Relaxed structures from a DFT study of interstitial H in amorphous In-Ga-Zn oxide (In:Ga:Zn = 3:1:2)

They can include metastable forms and reference structures, such as a clean host or a free molecule. Learned potentials proposed many of the starting structures, and made any amorphous part.

A periodic cell (Ga12HIn36O96Zn24, charge -1), relaxed in HSE06:
169
Lattice="12.8884 0 0 0 12.8884 0 0 0 12.8884" pbc="T T T"
In 10.542 2.068 0.032
Zn 3.509 1.21 0.135
In 0.583 12.435 0.141
In 9.22 5.138 0.221
O 3.365 5.764 0.216
O 9.77 10.316 0.152
O 9.122 0.271 0.299
O 10.538 6.913 0.377
O 12.671 9.804 0.413
O 4.425 2.893 0.517
In 6.551 3.037 0.562
O 8.643 2.766 0.857
O 4.789 10.454 1.088
O 0.487 7.198 1.188
O 1.97 1.092 1.259
Zn 11.193 10.779 1.34
O 0.292 4.535 1.447
O 7.967 7.616 1.442
In 6.379 9.099 1.432
Ga 5.672 12.233 1.427
In 0.342 2.462 1.593
O 5.039 7.39 1.632
In 1.41 9.074 1.556
O 7.371 11.397 1.601
Zn 6.525 6.063 1.659
Ga 8.415 1.177 1.828
O 12.337 12.402 1.867
O 6.572 1.114 2.03
O 2.111 11.01 2.03
In 11.796 6.069 2.05
O 11.187 2.243 2.205
O 9.832 5.202 2.237
O 6.083 4.239 2.28
Zn 4.247 3.606 2.407
O 3.071 4.997 2.909
O 4.579 12.425 2.942
Zn 2.942 0.942 2.972
O 2.765 8.559 3.106
In 3.944 10.386 3.119
O 10.451 10.889 3.145
O 9.151 0.378 3.287
Zn 11.092 0.497 3.323
In 9.044 7.012 3.272
O 11.036 7.601 3.285
O 5.983 9.658 3.383
In 8.414 11.049 3.434
O 1.125 2.525 3.518
In 3.78 6.791 3.513
In 0.715 11.729 3.455
O 8.359 3.094 3.685
O 7.102 6.385 3.706
O 0.189 9.717 3.653
O 4.199 2.189 3.831
In 10.32 3.753 3.762
In 1.299 4.611 3.883
O 12.121 4.954 3.965
In 5.784 0.769 4.096
O 8.693 9.017 4.232
In 6.892 4.317 4.276
In 11.056 9.415 4.432
O 2.184 12.867 4.458
O 1.674 6.601 4.69
O 7.259 12.124 4.738
O 12.379 0.048 4.79
Zn 8.531 1.509 4.848
In 6.67 8.325 4.77
In 1.502 8.787 4.969
O 9.733 5.716 5.068
Zn 11.541 6.462 5.058
O 10.322 2.142 5.227
O 5.125 4.581 5.239
O 3.484 10.236 5.184
O 4.731 7.413 5.266
In 0.926 1.694 5.38
Zn 3.792 3.224 5.549
O 6.747 1.903 5.585
O 1.997 3.917 5.781
O 11.954 8.114 5.877
O 1.074 10.548 6.339
In 2.925 11.93 6.25
O 5.144 12.664 6.329
O 7.196 7.202 6.419
O 10.751 10.6 6.418
Ga 6.619 11.505 6.353
Zn 4.169 8.896 6.465
O 6.335 9.719 6.454
O 12.57 2.781 6.735
In 2.086 6.011 6.659
Zn 8.806 6.133 6.669
O 7.501 4.606 6.825
In 5.669 5.789 6.821
O 2.233 8.162 6.833
In 12.522 11.988 6.772
O 1.477 0.502 6.994
Ga 10.854 2.184 6.952
Ga 5.706 1.454 7.058
O 4.032 2.127 7.185
Zn 10.77 8.756 7.302
Zn 9.671 11.838 7.46
O 11.076 0.464 7.665
O 7.779 12.045 7.678
O 3.811 5.688 7.754
O 0.506 5.469 7.878
O 9.716 3.05 8.08
Ga 0.452 3.677 8.128
O 9.27 7.675 8.081
In 7.083 8.449 8.059
In 0.947 9.31 8.106
Ga 7.936 3.527 8.208
O 4.575 8.974 8.416
O 3.268 11.867 8.358
O 6.626 2.209 8.513
In 2.765 1.153 8.637
O 11.96 8.654 8.829
O 12.797 11.24 8.768
O 6.204 6.63 8.874
O 2.04 3.205 9.044
H 1.265 7.582 9.066
Zn 4.35 7.21 9.232
Zn 12.702 6.632 9.333
Ga 3.776 10.386 9.299
Zn 3.243 4.711 9.398
O 12.22 3.141 9.548
Zn 8.003 11.351 9.542
O 9.97 11.612 9.456
O 10.938 5.845 9.61
O 7.474 9.536 9.668
In 11.509 0.355 9.8
O 8.146 4.344 9.843
Ga 9.797 7.226 9.833
O 0.943 0.769 9.861
O 2.092 9.787 9.868
In 10.291 3.869 10.044
O 4.419 1.129 10.076
Ga 5.673 2.48 10.138
In 11.374 10.27 10.13
Zn 1.248 11.696 10.241
O 4.987 4.179 10.45
O 3.12 6.399 10.389
O 10.119 1.615 10.788
In 6.749 5.762 10.753
Zn 2.035 7.961 10.785
O 4.759 10.687 10.819
In 0.775 2.538 10.904
O 10.549 8.575 11.017
Zn 6.139 9.255 11.024
Zn 5.431 12.558 11.025
O 8.528 6.879 11.139
O 7.459 12.178 11.227
O 0.445 6.814 11.336
O 12.201 11.857 11.302
Zn 8.348 1.044 11.361
O 6.782 2.126 11.54
O 5.508 7.481 11.575
O 2.22 11.965 11.936
O 1.92 3.752 11.982
O 10.598 4.023 12.117
Zn 3.847 4.21 12.086
In 12.086 8.007 12.449
O 7.303 9.668 12.519
Zn 3.511 10.653 12.512
O 12.616 1.626 12.588
In 8.988 8.372 12.606
O 2.804 8.668 12.637
O 4.917 0.007 12.822
O 7.148 5.073 12.784
Ga 4.151 7.357 12.818
Ga 8.293 11.388 12.807
In 1.343 5.586 12.859

A periodic cell (Ga12HIn36O96Zn24, charge -1), relaxed in r2SCAN:
169
Lattice="12.8884 0 0 0 12.8884 0 0 0 12.8884" pbc="T T T"
In 10.527 2.111 0.036
Zn 3.468 1.12 0.084
In 9.157 5.244 0.076
O 3.375 5.795 0.077
O 9.864 10.337 0.117
O 10.675 7.064 0.168
In 0.592 12.313 0.24
O 9.132 0.266 0.292
O 4.373 2.826 0.519
In 6.508 3.004 0.581
O 12.821 10.122 0.623
O 8.611 2.762 0.823
O 0.496 7.32 1.072
O 4.824 10.436 1.091
O 1.958 1.052 1.239
O 0.294 4.585 1.433
O 7.994 7.595 1.391
In 6.439 9.105 1.418
Zn 11.185 10.869 1.434
Ga 5.702 12.223 1.415
In 0.331 2.459 1.571
O 7.404 11.365 1.581
Zn 6.503 6.011 1.671
O 5.07 7.393 1.661
In 1.434 9.125 1.69
Ga 8.437 1.198 1.831
In 11.777 6.166 1.903
O 6.582 1.098 2.006
O 12.332 12.542 1.998
O 9.818 5.275 2.096
O 11.153 2.315 2.208
O 2.182 11.07 2.156
O 6.029 4.196 2.31
Zn 4.185 3.582 2.389
O 3.02 5.02 2.79
Zn 2.94 0.895 2.93
O 4.61 12.424 2.939
In 9.034 7.014 3.235
O 11.04 7.625 3.248
O 2.821 8.539 3.173
In 3.994 10.381 3.161
O 10.453 10.892 3.212
O 9.17 0.371 3.27
Zn 11.107 0.604 3.405
O 6.064 9.718 3.382
O 1.106 2.532 3.49
In 8.404 11.057 3.457
In 0.705 11.753 3.541
O 8.347 3.068 3.63
In 3.81 6.723 3.573
In 10.298 3.787 3.665
O 7.074 6.375 3.679
O 0.208 9.703 3.681
O 4.162 2.186 3.814
In 1.258 4.63 3.801
O 12.092 4.989 3.886
In 5.788 0.811 4.065
O 8.71 8.999 4.245
In 6.873 4.279 4.301
O 2.211 0.039 4.495
In 11.055 9.398 4.485
O 1.716 6.588 4.708
Zn 8.521 1.492 4.833
In 6.676 8.331 4.752
O 7.301 12.211 4.77
O 12.379 0.086 4.871
O 9.71 5.691 4.981
Zn 11.532 6.455 4.989
In 1.5 8.755 5.02
O 5.018 4.661 5.125
O 10.324 2.124 5.178
O 3.523 10.24 5.233
O 4.724 7.449 5.311
In 0.957 1.754 5.401
Zn 3.76 3.241 5.507
O 6.713 1.986 5.555
O 1.949 3.908 5.738
O 12.011 8.045 5.874
O 1.093 10.579 6.301
In 2.956 11.966 6.259
O 7.175 7.187 6.387
O 6.396 9.76 6.42
Ga 6.668 11.55 6.377
O 5.164 12.673 6.371
Zn 4.157 8.911 6.496
O 10.826 10.476 6.507
Zn 8.791 6.117 6.581
O 12.538 2.822 6.746
O 7.455 4.58 6.698
In 2.068 5.959 6.675
In 5.631 5.798 6.769
In 12.553 12.025 6.828
Ga 10.837 2.15 6.917
O 1.464 0.513 7.021
Ga 5.665 1.493 7.029
O 2.201 8.127 6.951
O 3.979 2.142 7.14
Zn 10.879 8.598 7.392
Zn 9.74 11.71 7.51
O 11.059 0.444 7.688
O 3.815 5.616 7.729
O 7.857 12.065 7.689
O 9.669 3.021 8.021
O 0.551 5.493 8.016
O 9.25 7.543 7.978
In 7.045 8.466 8.007
Ga 7.899 3.535 8.123
In 0.95 9.4 8.09
Ga 0.407 3.675 8.177
O 4.664 8.985 8.396
O 3.223 11.826 8.381
O 6.587 2.231 8.479
In 2.747 1.158 8.652
O 12.808 11.168 8.823
O 6.214 6.637 8.868
O 12.172 8.404 8.855
O 2.017 3.203 9.053
Zn 4.361 7.216 9.197
Ga 3.788 10.356 9.3
Zn 3.168 4.727 9.4
Zn 12.616 6.525 9.449
Zn 8.054 11.448 9.548
O 10.047 11.516 9.514
O 12.184 3.098 9.568
O 10.847 5.748 9.594
O 7.472 9.591 9.623
In 11.453 0.31 9.84
O 0.971 0.75 9.848
O 8.084 4.367 9.755
Ga 9.578 6.995 9.751
O 2.132 9.644 9.841
In 10.219 3.763 10.027
O 4.416 1.12 10.06
Ga 5.647 2.494 10.11
H 8.793 9.169 10.086
O 2.964 6.495 10.167
Zn 1.225 11.712 10.293
O 4.928 4.19 10.434
O 9.693 8.784 10.441
In 11.472 10.137 10.358
O 10.052 1.622 10.773
In 6.634 5.703 10.766
O 4.776 10.683 10.81
In 0.754 2.493 10.932
Zn 2.086 8.007 10.938
Zn 6.139 9.265 11.023
Zn 5.442 12.562 10.995
O 0.497 6.82 11.249
O 7.458 12.185 11.228
O 8.514 6.656 11.261
Zn 8.308 1.071 11.403
O 12.237 11.952 11.361
O 6.744 2.144 11.519
O 5.461 7.502 11.531
O 2.26 11.964 11.941
O 1.905 3.744 11.985
O 10.563 4.05 12.089
Zn 3.825 4.144 12.103
In 12.258 8.327 12.321
O 7.363 9.661 12.469
Zn 3.553 10.674 12.528
O 12.58 1.648 12.603
In 9.068 8.382 12.583
O 2.842 8.713 12.696
O 7.022 5.034 12.8
In 1.327 5.608 12.812
Ga 8.349 11.392 12.796
O 4.937 12.868 12.801
Ga 4.184 7.396 12.877

A periodic cell (Ga12HIn36O96Zn24, charge -1), relaxed in HSE06:
169
Lattice="12.8884 0 0 0 12.8884 0 0 0 12.8884" pbc="T T T"
Zn 3.498 1.17 0.134
In 10.525 2.138 0.055
In 9.182 5.314 0.05
O 3.346 5.794 0.11
O 9.841 10.326 0.115
O 10.669 7.088 0.151
In 0.571 12.316 0.237
O 9.143 0.224 0.281
O 4.409 2.858 0.53
In 6.545 3.022 0.594
O 12.814 10.131 0.634
O 8.616 2.695 0.861
O 0.487 7.335 1.056
O 4.807 10.424 1.11
O 1.963 1.074 1.251
O 0.284 4.588 1.393
O 7.991 7.602 1.37
In 6.413 9.086 1.41
Zn 11.17 10.865 1.43
Ga 5.674 12.2 1.418
In 0.332 2.468 1.586
O 7.39 11.38 1.575
Zn 6.507 6.03 1.653
O 5.042 7.388 1.663
In 1.42 9.141 1.69
Ga 8.42 1.103 1.8
In 11.786 6.18 1.884
O 6.571 1.085 1.998
O 12.338 12.542 2.003
O 9.833 5.295 2.069
O 11.163 2.321 2.211
O 2.18 11.061 2.189
O 6.047 4.218 2.303
Zn 4.208 3.602 2.409
Zn 2.951 0.869 2.945
O 3.032 5.024 2.855
O 4.607 12.42 2.948
In 9.037 7.025 3.211
O 11.034 7.641 3.218
O 2.747 8.565 3.226
In 3.983 10.38 3.195
O 10.394 10.908 3.19
O 9.142 0.399 3.304
Zn 11.092 0.602 3.41
O 6.049 9.673 3.364
O 1.071 2.543 3.511
In 3.762 6.777 3.549
In 8.358 11.037 3.453
In 0.702 11.757 3.545
In 10.316 3.806 3.637
O 8.365 3.162 3.684
O 7.088 6.405 3.663
O 0.152 9.736 3.678
O 4.176 2.176 3.806
In 1.26 4.619 3.828
O 12.099 5 3.848
In 5.809 0.811 4.043
O 8.706 8.993 4.227
In 6.878 4.346 4.28
O 2.196 0.038 4.506
In 11.005 9.42 4.454
O 1.656 6.567 4.722
O 7.219 12.151 4.73
Zn 8.538 1.576 4.833
In 6.667 8.323 4.761
O 12.377 0.074 4.881
Zn 11.523 6.47 4.945
O 9.714 5.732 4.964
In 1.318 8.688 5.036
O 10.352 2.155 5.185
O 5.073 4.611 5.185
O 4.713 7.428 5.275
O 3.633 10.313 5.263
In 0.948 1.734 5.404
Zn 3.779 3.214 5.513
O 6.727 1.922 5.562
O 1.972 3.906 5.74
O 12.025 8.071 5.814
O 1.105 10.561 6.297
In 2.973 11.973 6.274
O 7.148 7.164 6.388
O 6.485 9.739 6.417
Ga 6.67 11.533 6.378
Zn 4.078 8.868 6.452
O 10.835 10.477 6.483
O 5.18 12.644 6.475
Zn 8.786 6.117 6.571
O 7.483 4.58 6.745
In 2.077 5.939 6.669
O 12.562 2.809 6.766
In 5.651 5.763 6.801
In 12.579 12.017 6.833
Ga 10.858 2.15 6.924
O 2.163 8.112 6.916
O 1.478 0.508 7.018
Ga 5.69 1.468 7.049
O 4.004 2.12 7.144
Zn 10.897 8.611 7.365
Zn 9.762 11.709 7.502
O 11.088 0.441 7.698
O 3.82 5.644 7.729
O 7.883 12.053 7.67
O 9.689 3.002 8.044
O 0.572 5.486 8.014
O 9.259 7.551 7.958
In 7.039 8.455 7.996
In 0.969 9.407 8.094
Ga 7.922 3.525 8.152
Ga 0.427 3.672 8.191
O 4.646 8.985 8.348
O 3.181 11.818 8.402
O 6.602 2.234 8.492
In 2.765 1.166 8.651
O 12.193 8.394 8.806
O 12.818 11.159 8.82
O 6.217 6.639 8.883
O 2.038 3.205 9.039
Zn 4.351 7.222 9.158
Ga 3.789 10.347 9.283
Zn 3.18 4.73 9.41
Zn 12.61 6.526 9.433
Zn 8.056 11.426 9.529
O 10.057 11.5 9.509
O 12.204 3.132 9.592
O 10.838 5.757 9.597
O 7.456 9.575 9.611
Ga 9.58 7.012 9.731
In 11.406 0.299 9.849
O 8.102 4.359 9.778
O 2.151 9.605 9.817
O 1.009 0.774 9.851
O 4.44 1.119 10.048
In 10.234 3.772 10.034
Ga 5.665 2.491 10.125
H 8.798 9.166 10.071
O 3.012 6.491 10.203
Zn 1.224 11.741 10.28
O 4.949 4.186 10.449
O 9.688 8.793 10.422
In 11.495 10.138 10.362
O 10.059 1.629 10.793
In 6.646 5.704 10.77
O 4.768 10.668 10.798
In 0.753 2.485 10.941
Zn 2.091 7.997 10.937
Zn 6.135 9.252 11.02
Zn 5.431 12.552 11.003
O 8.514 6.678 11.241
O 0.498 6.819 11.242
O 7.46 12.176 11.213
O 12.227 11.987 11.349
Zn 8.311 1.061 11.42
O 6.749 2.139 11.543
O 5.482 7.488 11.572
O 1.913 3.762 11.936
O 2.211 11.914 11.954
O 10.526 4.054 12.092
Zn 3.829 4.162 12.113
In 12.261 8.34 12.302
O 7.343 9.658 12.48
Zn 3.545 10.667 12.528
O 12.575 1.678 12.619
In 9.06 8.399 12.565
O 2.837 8.703 12.704
O 7.066 5.036 12.798
In 1.313 5.605 12.784
Ga 8.329 11.374 12.785
O 4.896 12.839 12.807
Ga 4.167 7.383 12.872
